Relaxed structures: Fddd TiSi2(010) on Cmc21 Mg2PN3(100)

4 cells of TiSi2(010) on 3 of Mg2PN3(100), with [100] along [001]; the film is strained by −0.6% and −1.9% in the plane and +0.4% along its normal. The learned potential PET-MAD placed the film on the substrate, for up to three pairs of terminations. DFT then relaxed up to 6 Å on each side of the interface, with the rest of the substrate held and the rest of the film rigid, and the same atoms of each slab alone.

The interface (48 Mg, 72 N, 24 P, 48 Si and 24 Ti atoms), relaxed in r2SCAN+rVV10:
216
Lattice="4.6866 0 0 0 16.9108 0 0 0 44.8" pbc="T T F"
Mg 2.381 1.897 7.017
Mg 0.037 3.744 7.018
Mg 2.381 7.534 7.017
Mg 0.037 9.381 7.018
Mg 2.381 13.171 7.017
Mg 0.037 15.018 7.018
N 4.471 1.73 7.121
N 2.129 3.909 7.122
N 4.471 7.367 7.121
N 2.129 9.546 7.122
N 4.471 13.004 7.121
N 2.129 15.183 7.122
N 1.771 0.615 8.512
P 0.104 0.933 8.487
P 2.447 4.706 8.489
N 4.113 5.025 8.512
N 1.771 6.251 8.512
P 0.104 6.57 8.487
P 2.447 10.343 8.489
N 4.113 10.662 8.512
N 1.771 11.888 8.512
P 0.104 12.207 8.487
P 2.447 15.98 8.489
N 4.113 16.299 8.512
N 4.456 1.713 9.877
N 2.111 3.925 9.877
N 4.456 7.35 9.877
N 2.111 9.562 9.877
N 4.456 12.987 9.877
N 2.111 15.199 9.877
Mg 2.335 1.876 10.105
Mg 4.677 3.761 10.103
Mg 2.335 7.513 10.105
Mg 4.677 9.398 10.103
Mg 2.335 13.15 10.105
Mg 4.677 15.035 10.103
Mg 4.679 0.936 11.779
Mg 2.336 4.701 11.779
Mg 4.679 6.573 11.779
Mg 2.336 10.337 11.779
Mg 4.679 12.21 11.779
Mg 2.336 15.974 11.779
N 2.107 1.11 12.001
N 4.45 4.527 12.001
N 2.107 6.747 12.001
N 4.45 10.164 12.001
N 2.107 12.383 12.001
N 4.45 15.801 12.001
P 2.444 1.905 13.364
N 4.107 2.199 13.364
N 1.763 3.438 13.364
P 0.101 3.732 13.364
P 2.444 7.542 13.364
N 4.107 7.836 13.364
N 1.763 9.075 13.364
P 0.101 9.368 13.364
P 2.444 13.179 13.364
N 4.107 13.473 13.364
N 1.763 14.712 13.364
P 0.101 15.005 13.364
N 2.107 1.11 14.727
N 4.45 4.527 14.727
N 2.107 6.747 14.727
N 4.45 10.164 14.727
N 2.107 12.383 14.727
N 4.45 15.801 14.727
Mg 4.679 0.936 14.95
Mg 2.336 4.701 14.95
Mg 4.679 6.573 14.95
Mg 2.336 10.337 14.95
Mg 4.679 12.21 14.95
Mg 2.336 15.974 14.95
Mg 2.336 1.882 16.628
Mg 4.679 3.755 16.628
Mg 2.336 7.519 16.628
Mg 4.679 9.392 16.628
Mg 2.336 13.156 16.628
Mg 4.679 15.029 16.628
N 4.45 1.709 16.851
N 2.107 3.928 16.851
N 4.45 7.346 16.851
N 2.107 9.565 16.851
N 4.45 12.983 16.851
N 2.107 15.202 16.851
N 1.763 0.62 18.214
P 0.101 0.913 18.214
P 2.444 4.724 18.214
N 4.107 5.017 18.214
N 1.763 6.257 18.214
P 0.101 6.55 18.214
P 2.444 10.361 18.214
N 4.107 10.654 18.214
N 1.763 11.894 18.214
P 0.101 12.187 18.214
P 2.444 15.998 18.214
N 4.107 16.291 18.214
N 4.45 1.709 19.577
N 2.107 3.928 19.577
N 4.45 7.346 19.577
N 2.107 9.565 19.577
N 4.45 12.983 19.577
N 2.107 15.202 19.577
Mg 2.333 1.885 19.818
Mg 4.671 3.76 19.825
Mg 2.334 7.516 19.782
Mg 4.682 9.382 19.773
Mg 2.342 13.161 19.768
Mg 4.679 15.035 19.802
Mg 4.671 6.528 21.459
Mg 2.329 10.338 21.457
Mg 4.682 12.194 21.456
Mg 2.342 16.028 21.464
Mg 4.677 1.013 21.567
Mg 2.324 4.638 21.554
N 2.077 6.696 21.647
N 4.434 10.182 21.617
N 2.114 12.378 21.642
N 4.46 15.832 21.714
N 2.154 1.172 21.78
N 4.469 4.48 21.79
N 4.055 7.849 22.95
P 2.408 7.562 22.951
N 1.698 9.058 22.989
P 0.026 9.399 23.003
P 2.456 13.169 22.98
N 1.794 14.699 23.015
P 0.14 14.991 23.036
N 4.113 13.465 23.055
P 2.473 1.898 23.212
N 4.132 2.23 23.249
N 1.792 3.437 23.24
P 0.134 3.777 23.221
N 2.113 6.712 24.33
N 4.327 10.163 24.339
N 2.031 12.323 24.314
N 4.545 15.816 24.415
N 2.133 0.987 24.513
N 4.557 4.691 24.544
Mg 4.47 6.738 24.632
Mg 2.517 15.895 24.57
Mg 2.168 10.18 24.694
Mg 4.579 12.126 24.67
Mg 0.041 1.005 24.834
Mg 2.352 4.665 24.845
Si 1.887 7.311 26.04
Si 2.224 13.022 25.999
Si 0.566 15.453 26.149
Si 3.519 2.768 26.71
Ti 2.226 0.678 26.834
Ti 0.105 4.854 26.824
Ti 4.591 13.351 27.289
Ti 2.627 9.202 27.367
Si 1.219 11.24 27.543
Si 3.712 6.958 27.715
Si 1.192 2.784 27.825
Si 3.389 15.531 27.808
Si 4.623 0.699 28.11
Si 2.457 4.861 28.054
Si 0.224 9.126 28.462
Si 2.292 13.392 28.518
Ti 1.346 7.001 29.06
Ti 3.585 11.265 29.07
Ti 1.099 15.504 29.127
Ti 3.548 2.794 29.226
Si 2.336 0.675 29.794
Si 0.084 4.919 29.761
Si 2.452 9.14 29.941
Si 0.003 13.367 29.93
Si 1.21 2.797 30.437
Si 3.633 7.018 30.426
Si 3.491 15.475 30.446
Si 1.222 11.253 30.456
Ti 0.027 0.671 31.13
Ti 2.418 4.906 31.124
Ti 0.088 9.136 31.18
Ti 2.369 13.352 31.203
Si 3.564 2.785 31.911
Si 1.221 7.013 31.911
Si 3.564 11.241 31.911
Si 1.221 15.469 31.911
Si 2.394 0.671 32.525
Si 0.051 4.899 32.525
Si 2.394 9.127 32.525
Si 0.051 13.354 32.525
Ti 1.222 2.784 33.243
Ti 3.565 7.012 33.243
Ti 1.222 11.24 33.243
Ti 3.565 15.467 33.243
Si 0.048 0.669 33.946
Si 2.391 4.897 33.946
Si 0.048 9.125 33.946
Si 2.391 13.352 33.946
Si 3.574 2.782 34.537
Si 1.231 7.009 34.537
Si 3.574 11.237 34.537
Si 1.231 15.465 34.537
Ti 2.394 0.678 35.292
Ti 0.051 4.906 35.292
Ti 2.394 9.134 35.292
Ti 0.051 13.361 35.292
Si 1.212 2.789 36.082
Si 3.555 7.017 36.082
Si 1.212 11.245 36.082
Si 3.555 15.472 36.082
Si 0.126 0.703 36.44
Si 2.469 4.931 36.44
Si 0.126 9.159 36.44
Si 2.469 13.386 36.44
Ti 3.526 2.741 37.333
Ti 1.182 6.969 37.333
Ti 3.526 11.196 37.333
Ti 1.182 15.424 37.333
Si 3.101 0.159 37.934
Si 0.757 4.387 37.934
Si 3.101 8.615 37.934
Si 0.757 12.842 37.934

The strained slab of Fddd TiSi2(010) alone (48 Si and 24 Ti atoms), relaxed in r2SCAN+rVV10:
72
Lattice="4.6866 0 0 0 16.9108 0 0 0 25.6" pbc="T T F"
Si 4.585 2.083 7.056
Si 1.415 6.878 7.108
Si 4.585 10.538 7.056
Si 1.413 15.334 7.107
Ti 2.434 0.695 7.676
Ti 0.11 4.835 7.688
Ti 2.434 9.15 7.676
Ti 0.11 13.29 7.688
Si 3.707 7.032 8.305
Si 3.707 15.488 8.305
Si 1.413 2.88 8.608
Si 1.413 11.336 8.608
Si 2.473 5.008 8.86
Si 2.473 13.463 8.861
Si 0.076 0.629 8.983
Si 0.076 9.084 8.983
Ti 3.666 2.827 9.693
Ti 3.666 11.283 9.693
Ti 1.313 7.065 9.768
Ti 1.313 15.521 9.768
Si 0.141 4.942 10.433
Si 0.141 13.398 10.433
Si 2.492 0.712 10.455
Si 2.492 9.167 10.456
Si 3.662 7.055 11.036
Si 3.662 15.51 11.036
Si 1.318 2.827 11.097
Si 1.318 11.282 11.097
Ti 2.482 4.948 11.731
Ti 2.482 13.404 11.731
Ti 0.145 0.715 11.751
Ti 0.145 9.171 11.751
Si 3.656 2.829 12.505
Si 1.313 7.056 12.505
Si 3.656 11.284 12.505
Si 1.313 15.512 12.505
Si 2.486 0.714 13.119
Si 0.143 4.942 13.119
Si 2.486 9.17 13.119
Si 0.143 13.397 13.119
Ti 1.313 2.827 13.837
Ti 3.656 7.055 13.837
Ti 1.313 11.283 13.837
Ti 3.656 15.51 13.837
Si 0.14 0.712 14.54
Si 2.483 4.94 14.54
Si 0.14 9.168 14.54
Si 2.483 13.395 14.54
Si 3.666 2.825 15.131
Si 1.323 7.052 15.131
Si 3.666 11.28 15.131
Si 1.323 15.508 15.131
Ti 2.486 0.722 15.886
Ti 0.143 4.949 15.886
Ti 2.486 9.177 15.886
Ti 0.143 13.405 15.886
Si 1.303 2.832 16.676
Si 3.647 7.06 16.676
Si 1.303 11.288 16.676
Si 3.647 15.515 16.676
Si 0.218 0.746 17.034
Si 2.561 4.974 17.034
Si 0.218 9.202 17.034
Si 2.561 13.429 17.034
Ti 3.617 2.784 17.927
Ti 1.274 7.012 17.927
Ti 3.617 11.239 17.927
Ti 1.274 15.467 17.927
Si 3.192 0.202 18.527
Si 0.849 4.43 18.527
Si 3.192 8.658 18.527
Si 0.849 12.885 18.527
